Relaxed point defects in Al4SbP3 (Amm2)

Each is one defect in a periodic cell, named by the atoms that it adds and removes. Nearby atoms may have rearranged, and its site needn't be the most stable one. Unless it was free, the lattice is the bulk crystal's, which may come from another functional.

One interstitial Sb atom (Al24P18Sb7, charge +1), loosely relaxed in r2SCAN+rVV10:
49
Lattice="7.9651 -3.9919 5.6434 7.9651 -3.9919 -5.6434 7.9651 7.9839 0" pbc="T T T"
Al 7.933 -3.757 -5.343
P 11.855 -2.04 -4.2
P 11.86 1.898 -4.2
P 7.947 -1.809 -4.144
P 16.117 2.432 -3.897
Al 5.956 -2.199 -2.87
Al 13.925 1.984 -2.935
Al 13.821 -2.244 -2.821
Al 9.924 -2.123 -2.825
Al 9.883 2.075 -2.847
Al 18.097 2.161 -2.713
P 10.26 4.03 -1.509
P 13.868 -4.086 -1.354
Sb 5.871 -0.094 -1.403
Sb 13.891 -0.087 -1.395
Sb 17.862 -0.055 -1.43
P 14.011 3.887 -1.428
P 9.995 -3.968 -1.303
Sb 9.909 -0.007 -1.345
Al 8.83 5.382 -0.266
Al 19.674 -4.065 -0.019
Al 11.934 -4.019 0.02
Al 15.833 -3.934 -0.005
Al 15.944 3.887 -0.004
Al 12.096 3.963 -0.007
Al 7.871 -0.201 0.169
Al 19.837 -0.11 0.191
Al 11.914 -0.039 0.226
Al 15.886 -0.037 0.194
Al 3.94 -0.069 0.262
Sb 6.865 3.85 0.424
P 19.972 1.953 1.344
P 7.914 -2.162 1.449
P 11.853 -2.089 1.421
P 11.926 1.998 1.411
P 15.875 -2.008 1.453
P 7.835 1.712 1.503
P 15.94 1.936 1.452
P 11.998 5.908 1.481
Al 18.029 1.83 2.613
Al 13.836 -2.049 2.671
Al 9.872 -1.948 2.745
Al 9.912 1.833 2.716
Al 13.907 1.804 2.731
Al 5.986 -1.993 2.837
P 13.439 -0.169 3.969
P 9.777 -0.06 4.206
Sb 9.899 -4.117 4.28
Sb 13.939 3.848 4.327

One interstitial Sb atom (Al24P18Sb7, charge +3), relaxed in r2SCAN+rVV10:
49
Lattice="7.9651 -3.9919 5.6434 7.9651 -3.9919 -5.6434 7.9651 7.9839 0" pbc="T T T"
Al 11.984 0.042 -5.638
Al 15.949 3.747 -5.291
P 7.959 -1.991 -4.214
P 11.953 -1.923 -4.207
P 11.955 1.978 -4.174
P 15.904 1.818 -4.107
Al 5.938 -2.136 -2.874
Al 9.984 -2.121 -2.883
Al 13.947 -2.075 -2.913
Al 9.983 2.101 -2.841
Al 13.899 2.09 -2.831
Al 17.894 2.094 -2.826
P 9.944 -3.988 -1.403
P 13.895 -3.962 -1.434
Sb 5.989 -0.022 -1.403
Sb 9.945 -0.027 -1.389
Sb 13.989 -0.027 -1.391
Sb 17.982 -0.033 -1.391
P 9.949 3.985 -1.398
P 13.934 3.987 -1.397
Al 11.923 -3.996 -0.026
Al 15.931 -3.765 0.049
Al 7.966 3.936 -0.023
Al 11.93 3.971 -0.047
Al 15.922 3.977 -0.029
Al 7.966 0.031 0.223
Al 11.977 0.031 0.153
Al 15.972 0.032 0.193
Al 19.865 0.022 0.327
Al 4.039 0.079 0.25
P 12.104 -1.997 1.344
P 11.787 5.983 1.333
P 11.933 -5.931 1.448
P 7.951 -2.022 1.435
P 7.973 2.013 1.436
P 11.96 2.019 1.401
P 15.933 2.038 1.411
P 15.967 -1.917 1.498
Al 5.72 -1.849 2.626
Al 10.199 -1.811 2.613
Al 13.955 1.802 2.685
Al 17.885 1.802 2.708
Al 9.976 1.904 2.712
Al 13.982 -1.87 2.801
Sb 10.081 -4.041 4.186
Sb 7.966 -2.167 4.243
P 10.009 0.05 4.228
Sb 13.811 3.922 4.224
P 13.946 0.009 4.252

One interstitial Sb atom (Al24P18Sb7, charge -1), loosely relaxed in r2SCAN+rVV10:
49
Lattice="7.9651 -3.9919 5.6434 7.9651 -3.9919 -5.6434 7.9651 7.9839 0" pbc="T T T"
Al 8.015 -3.961 -5.358
Al 11.804 -0.064 -5.372
P 7.97 -1.962 -4.125
P 11.924 1.975 -4.079
P 11.867 -2.045 -3.991
P 16.008 2.087 -4.032
Al 5.967 -2.175 -2.837
Al 13.947 -2.129 -2.766
Al 13.946 2.059 -2.788
Al 17.996 2.137 -2.796
Al 9.904 -2.115 -2.714
Al 9.926 2.109 -2.747
Sb 5.973 -0.037 -1.415
Sb 17.961 -0.014 -1.352
P 13.988 3.966 -1.363
P 10.012 4.08 -1.397
P 9.947 -4.023 -1.338
P 13.935 -4.032 -1.321
Sb 13.919 -0.029 -1.27
Sb 10.043 0.02 -1.233
Sb 6.209 3.287 -0.567
Al 11.972 4.159 -0.085
Al 11.902 -4.105 -0.01
Al 7.995 -3.956 0.021
Al 15.918 -4.003 0.06
Al 19.922 -0.065 0.263
Al 15.968 0 0.25
Al 4.02 0.053 0.268
Al 7.956 0.063 0.25
Al 8.387 4.116 0.352
Al 12.034 0.02 0.49
P 11.866 2.269 1.304
P 11.819 -2.198 1.352
P 16.018 2.071 1.391
P 4.024 -1.965 1.475
P 7.949 -1.99 1.467
P 15.961 -2.018 1.477
P 19.926 1.948 1.459
P 8.072 1.991 1.637
Al 13.944 2.148 2.486
Al 13.841 -1.96 2.571
Al 5.996 -1.905 2.836
Al 9.941 -1.902 2.796
Al 17.938 1.936 2.778
Al 10.113 1.819 2.886
P 12.999 0.199 3.056
Sb 9.983 -3.983 4.312
Sb 13.982 3.948 4.331
P 9.936 -0.061 4.357

One interstitial Sb atom (Al24P18Sb7, charge -3), loosely relaxed in r2SCAN+rVV10:
49
Lattice="7.9651 -3.9919 5.6434 7.9651 -3.9919 -5.6434 7.9651 7.9839 0" pbc="T T T"
Al 8.059 -4.01 -5.452
Al 11.746 -0.077 -5.14
P 7.975 -2.048 -4.137
P 16.014 2.064 -4.055
P 11.922 2.007 -4.001
P 11.888 -2.118 -3.919
Al 5.965 -2.209 -2.886
Al 18.004 2.015 -2.803
Al 9.896 -2.195 -2.701
Al 13.981 -2.157 -2.707
Al 13.969 2.026 -2.75
Al 9.91 2.142 -2.726
Sb 17.95 -0.267 -1.534
Sb 5.934 -0.042 -1.475
P 9.958 -4.125 -1.35
P 14.013 3.972 -1.384
P 9.965 4.112 -1.372
P 14.005 -4.121 -1.336
Sb 9.969 -0.009 -1.292
Sb 13.77 -0.054 -1.19
Sb 6.079 3.329 -0.57
Al 11.956 -4.248 -0.066
Al 11.985 4.21 -0.117
Al 8.011 -3.984 0.018
Al 15.96 -4.047 0.119
Al 15.984 -0.044 0.125
Al 19.855 -0.154 0.172
Al 7.895 0.034 0.217
Al 3.954 0.073 0.197
Al 8.311 4.051 0.366
Al 11.743 -0.023 0.647
P 11.913 -2.355 1.22
P 11.932 2.339 1.206
P 16.047 2.01 1.338
P 7.995 -2.008 1.419
P 4.029 -1.931 1.435
P 19.909 1.833 1.417
P 15.982 -2.015 1.46
P 8.053 1.924 1.642
Al 13.942 2.094 2.381
Al 13.84 -1.999 2.475
Al 10.113 -1.478 2.552
Al 10.249 1.347 2.649
Al 6.043 -1.952 2.774
Al 17.933 1.973 2.782
P 13.003 0.124 2.949
Sb 9.981 -3.793 4.135
Sb 13.972 3.872 4.28
P 9.997 -0.087 4.568

One interstitial Sb atom (Al24P18Sb7, charge +2, atomic moments summing to 0.4 μB), relaxed in r2SCAN+rVV10:
49
Lattice="7.9651 -3.9919 5.6434 7.9651 -3.9919 -5.6434 7.9651 7.9839 0" pbc="T T T"
Al 15.926 3.871 -5.242
P 11.936 -1.927 -4.179
P 11.958 1.983 -4.21
P 15.917 1.863 -4.143
P 7.963 -1.988 -4.019
Al 13.95 -2.092 -2.908
Al 9.992 2.119 -2.867
Al 13.905 2.08 -2.866
Al 17.915 2.077 -2.852
Al 5.935 -2.135 -2.786
Al 9.994 -2.12 -2.789
P 9.989 -4.035 -1.395
P 13.914 -3.98 -1.439
Sb 5.929 0.023 -1.396
Sb 9.984 0.023 -1.389
Sb 13.974 -0.023 -1.401
Sb 17.964 -0.036 -1.389
P 13.905 3.942 -1.394
P 9.95 3.987 -1.404
Al 15.928 3.971 -0.095
Al 11.955 -4.02 -0.017
Al 7.968 3.949 -0.018
Al 11.922 3.958 -0.035
Al 15.936 -3.86 0.139
Al 7.957 0.047 0.142
Al 11.984 0.038 0.178
Al 15.955 0.026 0.19
Al 19.879 0.033 0.294
Al 3.992 0.085 0.26
P 7.964 -2.023 1.253
P 12.075 -2.001 1.346
P 11.824 5.974 1.335
P 7.972 2.005 1.425
P 11.959 2.019 1.432
P 15.935 2.039 1.4
P 11.957 -5.947 1.47
P 15.956 -1.927 1.495
Al 10.098 -1.856 2.547
Al 5.831 -1.862 2.553
Al 13.967 1.825 2.704
Al 17.888 1.814 2.707
Al 9.963 1.882 2.731
Al 13.958 -1.855 2.786
Sb 10.038 -4.04 4.199
Sb 7.975 -2.11 4.247
P 10.003 0.016 4.225
Sb 13.843 3.946 4.221
P 13.947 0.013 4.253
Al 11.973 0.023 5.641

One interstitial Al atom (Al25P18Sb6, charge +3), loosely relaxed in r2SCAN+rVV10:
49
Lattice="7.9651 -3.9919 5.6434 7.9651 -3.9919 -5.6434 7.9651 7.9839 0" pbc="T T T"
Al 7.998 -4.001 -5.455
P 7.952 -1.979 -4.251
P 11.978 -1.911 -4.218
P 11.974 1.92 -4.239
P 15.996 1.961 -4.249
Al 9.88 -2.183 -2.914
Al 14.063 -2.174 -2.885
Al 5.986 -2.117 -2.894
Al 17.96 2.103 -2.895
Al 9.888 2.154 -2.891
Al 14.064 2.17 -2.921
Al 11.977 0.011 -2.793
P 9.985 -4.01 -1.42
P 13.956 -4.018 -1.417
Sb 6.008 0.012 -1.42
Sb 9.828 -0.023 -1.373
Sb 14.117 -0.001 -1.376
Sb 17.95 -0.024 -1.426
P 9.991 4.001 -1.422
P 13.96 3.994 -1.419
Al 15.951 -4.014 -0.052
Al 7.995 3.997 -0.054
Al 7.99 -4 -0.044
Al 11.968 -4 -0.028
Al 11.974 3.986 -0.028
Al 4.029 -0.089 0.186
Al 11.972 -0.014 0.188
Al 19.931 0.085 0.174
Al 7.84 -0.036 0.337
Al 16.109 0.018 0.326
P 11.962 -5.949 1.44
P 7.987 -2.068 1.445
P 11.972 -2.023 1.388
P 15.925 -2.045 1.4
P 8.024 2.029 1.399
P 11.976 2 1.38
P 15.961 2.048 1.439
P 11.99 5.936 1.449
Al 9.995 -1.897 2.728
Al 13.943 -1.878 2.727
Al 10.006 1.86 2.726
Al 13.952 1.872 2.721
Al 5.998 -1.926 2.78
Al 17.949 1.911 2.774
P 9.957 -0.011 4.185
P 13.99 -0.007 4.186
Sb 10.004 -3.965 4.263
Sb 13.966 3.94 4.256
Al 11.972 -0.002 5.444

One interstitial Al atom (Al25P18Sb6, charge +2, atomic moments summing to 0.4 μB), loosely relaxed in r2SCAN+rVV10:
49
Lattice="7.9651 -3.9919 5.6434 7.9651 -3.9919 -5.6434 7.9651 7.9839 0" pbc="T T T"
Al 7.986 -4.004 -5.469
P 7.961 -1.991 -4.249
P 11.984 -1.969 -4.229
P 11.969 1.973 -4.243
P 15.983 1.97 -4.247
Al 9.901 -2.187 -2.919
Al 14.052 -2.163 -2.886
Al 5.991 -2.104 -2.898
Al 17.954 2.098 -2.902
Al 9.904 2.16 -2.891
Al 14.042 2.171 -2.913
Al 11.981 0.005 -2.81
P 9.987 -4.017 -1.419
P 13.968 -4.02 -1.419
Sb 5.983 0.012 -1.417
Sb 9.821 -0.022 -1.371
Sb 14.127 0.007 -1.361
Sb 17.949 -0.023 -1.427
P 9.988 4.008 -1.416
P 13.968 4.006 -1.419
Al 7.994 -3.999 -0.038
Al 11.976 -3.993 -0.029
Al 15.958 -4.018 -0.046
Al 7.992 4 -0.045
Al 11.978 3.971 -0.03
Al 3.999 -0.105 0.195
Al 11.972 -0.013 0.173
Al 19.931 0.091 0.176
Al 7.835 -0.027 0.323
Al 16.108 0.007 0.328
P 11.968 -5.933 1.436
P 7.991 -2.06 1.44
P 15.933 -2.052 1.411
P 11.973 -2.018 1.386
P 8.023 2.029 1.404
P 11.98 1.988 1.387
P 15.97 2.043 1.441
P 11.985 5.906 1.44
Al 9.994 -1.889 2.729
Al 13.945 -1.879 2.73
Al 10.006 1.859 2.727
Al 13.96 1.87 2.72
Al 5.998 -1.923 2.766
Al 17.954 1.914 2.768
Sb 9.988 -3.966 4.244
P 9.972 -0.009 4.196
P 13.984 -0.005 4.194
Sb 13.959 3.947 4.239
Al 11.978 -0.004 5.496

P in place of one Al atom (Al23P19Sb6, charge +2), relaxed in r2SCAN+rVV10:
48
Lattice="7.9651 -3.9919 5.6434 7.9651 -3.9919 -5.6434 7.9651 7.9839 0" pbc="T T T"
P 15.933 3.984 -5.509
P 7.959 -2.132 -4.273
P 15.926 2.113 -4.252
P 11.976 -1.989 -4.214
P 11.919 1.979 -4.204
Al 5.934 -2.167 -2.882
Al 9.995 -2.167 -2.895
Al 13.958 -2.103 -2.879
Al 9.929 2.099 -2.876
Al 13.891 2.163 -2.882
Al 17.955 2.162 -2.874
Sb 5.962 -0.014 -1.454
P 9.959 -3.992 -1.375
P 13.932 -3.978 -1.387
Sb 9.925 -0.031 -1.436
Sb 13.981 0.025 -1.436
Sb 17.95 0.008 -1.446
P 9.957 3.98 -1.385
P 13.929 3.992 -1.372
Al 15.93 -3.989 -0.051
Al 11.941 -3.978 0.009
Al 7.959 3.989 -0.04
Al 11.944 3.978 0.011
Al 15.927 3.992 0.002
Al 7.944 0.008 0.188
Al 11.948 -0.001 0.155
Al 15.958 -0.014 0.191
Al 4.038 -0.027 0.256
Al 19.861 0.016 0.271
P 7.962 -2.006 1.436
P 11.942 -2.002 1.432
P 15.924 -2.035 1.421
P 7.969 2.025 1.422
P 11.957 2.001 1.429
P 15.928 2.006 1.434
P 11.907 -5.948 1.464
P 11.982 5.946 1.467
Al 13.934 -1.869 2.743
Al 9.942 -1.831 2.744
Al 13.949 1.835 2.748
Al 9.961 1.871 2.74
Al 6.014 -1.84 2.78
Al 17.876 1.844 2.779
P 9.961 0.009 4.245
P 13.931 -0.007 4.25
Sb 9.984 -3.986 4.282
Sb 13.914 3.987 4.294
Al 11.943 -0.002 5.641

P in place of one Al atom (Al23P19Sb6, charge +1, atomic moments summing to 0.4 μB), relaxed in r2SCAN+rVV10:
48
Lattice="7.9651 -3.9919 5.6434 7.9651 -3.9919 -5.6434 7.9651 7.9839 0" pbc="T T T"
P 15.905 3.973 -5.419
P 7.972 -1.942 -4.271
P 15.939 1.936 -4.265
P 11.965 -1.976 -4.211
P 11.936 1.972 -4.207
Al 5.974 -2.122 -2.909
Al 9.963 -2.119 -2.911
Al 13.949 -2.111 -2.879
Al 9.947 2.106 -2.878
Al 13.933 2.117 -2.904
Al 17.932 2.122 -2.904
P 9.955 -3.99 -1.422
P 13.937 -3.981 -1.388
Sb 5.93 -0.006 -1.431
Sb 9.922 -0.017 -1.415
Sb 13.948 0.007 -1.414
Sb 17.947 0.002 -1.43
P 9.967 3.978 -1.389
P 13.951 3.992 -1.423
Al 7.968 -3.99 -0.024
Al 11.933 -3.983 -0.01
Al 15.935 -3.93 -0.019
Al 7.97 3.931 -0.022
Al 11.968 3.983 -0.012
Al 7.926 -0.018 0.19
Al 11.932 -0.005 0.185
Al 15.946 0.019 0.188
Al 3.988 -0.014 0.253
Al 19.887 0.007 0.254
P 7.963 -2.025 1.432
P 11.93 -2.016 1.442
P 15.931 -1.974 1.432
P 7.968 1.978 1.432
P 11.966 2.009 1.43
P 15.936 2.025 1.426
P 11.919 -5.951 1.454
P 11.983 5.948 1.455
Al 13.933 -1.87 2.745
Al 9.968 1.87 2.742
Al 6.012 -1.857 2.783
Al 9.931 -1.85 2.767
Al 13.961 1.847 2.753
Al 17.886 1.856 2.783
P 9.963 0.014 4.245
P 13.943 -0.011 4.244
Sb 9.914 -3.992 4.308
Sb 13.948 3.978 4.29
Al 11.952 0 5.633

Sb in place of one Al atom (Al23P18Sb7, charge +2), loosely relaxed in r2SCAN+rVV10:
48
Lattice="7.9651 -3.9919 5.6434 7.9651 -3.9919 -5.6434 7.9651 7.9839 0" pbc="T T T"
Sb 15.951 3.971 -5.594
P 11.955 -1.975 -4.204
P 7.956 -1.935 -4.173
P 11.929 1.963 -4.19
P 15.922 1.91 -4.14
Al 5.926 -2.132 -2.854
Al 9.993 -2.129 -2.86
Al 13.944 -2.111 -2.88
Al 9.937 2.108 -2.867
Al 13.882 2.126 -2.846
Al 17.96 2.127 -2.84
P 9.953 -3.99 -1.379
P 13.932 -3.983 -1.391
Sb 5.999 0.005 -1.421
Sb 9.947 -0.008 -1.411
Sb 13.974 -0.002 -1.413
Sb 17.92 -0.009 -1.407
P 9.951 3.989 -1.383
P 13.93 3.994 -1.381
Al 11.943 -3.979 -0.001
Al 15.926 -3.935 -0.036
Al 7.956 3.929 -0.022
Al 11.942 3.98 0.002
Al 15.923 3.99 -0.001
Al 7.971 -0.009 0.203
Al 11.954 0 0.164
Al 15.937 0.003 0.212
Al 4.062 0.002 0.26
Al 19.845 -0.015 0.276
P 11.938 -5.97 1.434
P 7.96 -2.02 1.438
P 11.957 -1.997 1.419
P 15.928 -2.005 1.44
P 7.966 1.99 1.441
P 11.94 1.996 1.417
P 15.926 2.018 1.441
P 11.945 5.965 1.438
Al 5.983 -1.812 2.735
Al 9.954 -1.798 2.71
Al 13.929 1.814 2.72
Al 17.904 1.818 2.739
Al 13.935 -1.868 2.754
Al 9.96 1.872 2.754
Sb 10.186 -3.978 4.12
Sb 13.734 3.994 4.145
P 9.958 0.008 4.25
P 13.932 -0.003 4.253
Al 11.943 -0.002 5.64

Sb in place of one Al atom (Al23P18Sb7, charge +1, atomic moments summing to 0.5 μB), loosely relaxed in r2SCAN+rVV10:
48
Lattice="7.9651 -3.9919 5.6434 7.9651 -3.9919 -5.6434 7.9651 7.9839 0" pbc="T T T"
Sb 15.891 3.971 -5.37
P 11.946 -1.964 -4.21
P 11.958 1.96 -4.207
P 7.975 -1.7 -4.131
P 15.939 1.686 -4.115
Al 5.96 -2.076 -2.872
Al 9.979 -2.071 -2.867
Al 13.936 -2.113 -2.89
Al 9.96 2.111 -2.888
Al 13.92 2.071 -2.861
Al 17.952 2.075 -2.865
P 9.947 -3.991 -1.437
P 13.934 -3.98 -1.401
Sb 5.948 0.024 -1.391
Sb 9.951 0.019 -1.384
Sb 13.925 -0.027 -1.383
Sb 17.928 -0.026 -1.386
P 9.967 3.98 -1.402
P 13.96 3.993 -1.438
Al 7.969 -3.992 -0.03
Al 11.931 -3.986 -0.025
Al 15.934 -3.86 -0.035
Al 7.971 3.857 -0.032
Al 11.969 3.983 -0.029
Al 3.987 0.012 0.244
Al 7.949 -0.038 0.195
Al 11.934 -0.006 0.212
Al 15.924 0.036 0.195
Al 19.887 -0.015 0.249
P 11.951 -5.966 1.427
P 7.962 -2.037 1.426
P 11.937 -2.022 1.431
P 15.933 -1.946 1.437
P 7.966 1.94 1.44
P 11.959 2.013 1.42
P 15.938 2.035 1.423
P 11.953 5.964 1.422
Al 13.933 -1.874 2.746
Al 5.987 -1.826 2.733
Al 9.939 -1.83 2.736
Al 13.953 1.826 2.722
Al 17.912 1.836 2.741
Al 9.969 1.876 2.743
Sb 13.806 3.986 4.145
Sb 10.041 -3.989 4.178
P 9.964 0.017 4.236
P 13.945 -0.012 4.238
Al 11.952 0 5.625

Al in place of one P atom (Al25P17Sb6, charge -2), relaxed in r2SCAN+rVV10:
48
Lattice="7.9651 -3.9919 5.6434 7.9651 -3.9919 -5.6434 7.9651 7.9839 0" pbc="T T T"
Al 15.918 3.994 -5.436
P 7.942 -1.946 -4.255
P 11.977 -1.947 -4.258
P 15.899 1.939 -4.266
P 11.945 1.986 -4.225
Al 17.918 2.108 -2.967
Al 6.001 -2.151 -2.855
Al 9.957 -2.112 -2.948
Al 13.934 -2.109 -2.89
Al 9.962 2.138 -2.872
Al 13.943 2.108 -2.897
Al 9.967 -3.997 -1.369
P 13.985 -3.955 -1.387
Sb 5.984 -0.007 -1.404
Sb 9.961 0.018 -1.43
Sb 13.938 0.002 -1.4
Sb 17.926 -0.01 -1.437
P 9.941 4.015 -1.402
P 13.902 3.953 -1.394
Al 12.005 -3.987 0.037
Al 15.942 -3.982 -0.029
Al 7.949 3.986 -0.025
Al 11.945 3.979 -0.032
Al 15.883 3.988 0.025
Al 3.99 -0.004 0.211
Al 7.979 -0.02 0.199
Al 11.935 -0.018 0.196
Al 15.947 0.019 0.191
Al 19.902 0.017 0.194
P 15.944 -1.996 1.425
P 7.969 2.004 1.421
P 11.943 1.998 1.425
P 11.979 5.932 1.385
P 11.994 -5.995 1.48
P 7.929 -1.99 1.482
P 11.988 -1.987 1.481
P 15.903 1.993 1.471
Al 9.959 -1.886 2.756
Al 13.96 -1.864 2.774
Al 5.952 -1.838 2.785
Al 9.956 1.856 2.77
Al 13.932 1.868 2.77
Al 17.926 1.89 2.752
P 9.98 -0.021 4.242
P 13.943 0.003 4.244
Sb 13.933 4.002 4.234
Sb 9.956 -3.992 4.251
Al 11.967 -0.004 5.621

Al in place of one P atom (Al25P17Sb6, charge -1, atomic moments summing to 0.3 μB), relaxed in r2SCAN+rVV10:
48
Lattice="7.9651 -3.9919 5.6434 7.9651 -3.9919 -5.6434 7.9651 7.9839 0" pbc="T T T"
Al 15.887 3.993 -5.501
P 7.928 -1.972 -4.288
P 12 -1.967 -4.282
P 15.879 1.978 -4.276
P 11.935 1.986 -4.217
Al 9.961 -2.246 -3.078
Al 17.918 2.24 -3.082
Al 13.945 -2.113 -2.886
Al 9.959 2.055 -2.852
Al 13.929 2.115 -2.884
Al 6.014 -2.161 -2.844
Sb 17.924 0.145 -1.456
P 13.993 -3.955 -1.372
Sb 9.961 -0.143 -1.444
Sb 6.028 -0.003 -1.427
Sb 13.939 -0.001 -1.401
P 9.932 3.966 -1.392
P 13.893 3.957 -1.371
Al 9.964 -3.987 -1.225
Al 15.958 -3.969 -0.028
Al 7.95 3.984 -0.013
Al 11.924 3.971 -0.026
Al 12.069 -3.994 0.102
Al 4.021 0.005 0.147
Al 15.818 3.979 0.094
Al 7.992 -0.027 0.212
Al 11.932 -0.036 0.191
Al 15.952 0.026 0.186
Al 19.888 0.021 0.206
P 4.023 -2.013 1.359
P 15.962 -1.993 1.417
P 7.981 2.008 1.427
P 11.924 1.991 1.414
P 12.002 -6.008 1.507
P 7.921 -1.986 1.506
P 12.002 -1.982 1.505
P 15.892 1.977 1.496
Al 9.962 -1.861 2.764
Al 13.987 -1.853 2.776
Al 5.941 -1.829 2.798
Al 9.959 1.934 2.781
Al 13.907 1.852 2.768
Al 17.923 1.861 2.766
Sb 9.957 -3.99 4.234
P 9.987 0.031 4.24
Sb 13.887 3.994 4.207
P 13.944 0.003 4.259
Al 11.967 0.012 5.626

Al in place of one Sb atom (Al25P18Sb5, charge -2), relaxed in r2SCAN+rVV10:
48
Lattice="7.9651 -3.9919 5.6434 7.9651 -3.9919 -5.6434 7.9651 7.9839 0" pbc="T T T"
Al 8.115 -3.981 -5.51
P 7.956 -1.978 -4.208
P 11.967 -1.981 -4.21
P 11.955 1.985 -4.215
P 15.935 1.993 -4.22
Al 5.97 -2.077 -2.889
Al 9.962 -2.097 -2.906
Al 13.943 -2.113 -2.889
Al 9.962 2.109 -2.881
Al 13.963 2.125 -2.899
Al 17.931 2.107 -2.906
P 9.968 -3.987 -1.421
P 13.956 -3.996 -1.403
Sb 5.905 0.009 -1.359
Sb 9.939 -0.002 -1.397
Sb 13.925 0.008 -1.41
Sb 17.907 0.004 -1.401
P 9.968 3.98 -1.415
P 13.947 4.004 -1.411
Al 7.971 -3.983 0.003
Al 11.955 -3.992 0.004
Al 15.953 -4.003 -0.002
Al 7.985 4.009 -0.012
Al 11.945 4.01 -0.006
Al 3.799 -0.001 0.156
Al 7.926 -0.004 0.184
Al 11.937 -0.009 0.197
Al 15.911 0.001 0.198
Al 19.915 0.003 0.182
P 11.95 -5.987 1.417
P 4.011 -2.008 1.442
P 7.976 -1.996 1.426
P 11.946 -2.001 1.423
P 15.928 -2.011 1.433
P 7.972 2.012 1.424
P 11.961 2.011 1.424
P 15.94 2 1.415
Al 9.962 -1.986 2.848
Al 5.994 -1.913 2.764
Al 13.927 -1.901 2.764
Al 9.965 1.885 2.759
Al 13.962 1.901 2.759
Al 17.931 1.98 2.836
Al 9.944 -3.998 4.208
P 9.968 0.019 4.231
P 13.945 0.003 4.236
Sb 13.968 3.979 4.282
Al 11.942 -0.007 5.638

Al in place of one Sb atom (Al25P18Sb5, charge -1, atomic moments summing to 0.4 μB), relaxed in r2SCAN+rVV10:
48
Lattice="7.9651 -3.9919 5.6434 7.9651 -3.9919 -5.6434 7.9651 7.9839 0" pbc="T T T"
Al 8.295 -3.979 -5.393
P 7.972 -1.96 -4.178
P 11.922 -1.966 -4.196
P 11.974 1.984 -4.22
P 15.958 1.978 -4.195
Al 5.953 -2.089 -2.882
Al 13.924 -2.119 -2.892
Al 9.966 2.113 -2.901
Al 13.962 2.123 -2.889
Al 9.953 -2.072 -2.845
Al 17.927 2.081 -2.849
P 9.96 -3.989 -1.402
P 13.946 -3.993 -1.4
Sb 5.737 0.009 -1.361
Sb 9.893 0.035 -1.373
Sb 13.936 -0.001 -1.42
Sb 17.975 -0.03 -1.38
P 9.963 3.971 -1.415
P 13.942 4.002 -1.402
Al 7.965 -3.988 0.005
Al 11.951 -3.99 0.004
Al 15.946 -3.997 -0.004
Al 7.979 4.002 -0.013
Al 11.938 3.998 -0.008
Al 20.042 -0.02 0.148
Al 7.831 0.016 0.159
Al 11.937 0.023 0.185
Al 15.939 -0.028 0.185
Al 3.656 -0.006 0.265
P 7.957 -1.975 1.4
P 11.945 -1.978 1.4
P 15.917 -2.024 1.442
P 7.945 2.015 1.418
P 11.966 2.024 1.439
P 15.94 1.977 1.394
P 19.932 1.973 1.385
P 11.946 5.955 1.465
Al 9.953 1.882 2.74
Al 5.997 -1.895 2.765
Al 9.954 -1.898 2.785
Al 13.908 -1.89 2.761
Al 13.978 1.89 2.757
Al 17.938 1.9 2.776
Al 9.961 -3.993 4.044
P 9.96 0.03 4.232
P 13.943 0.003 4.241
Sb 14.171 3.985 4.273
Al 11.94 0.003 5.632
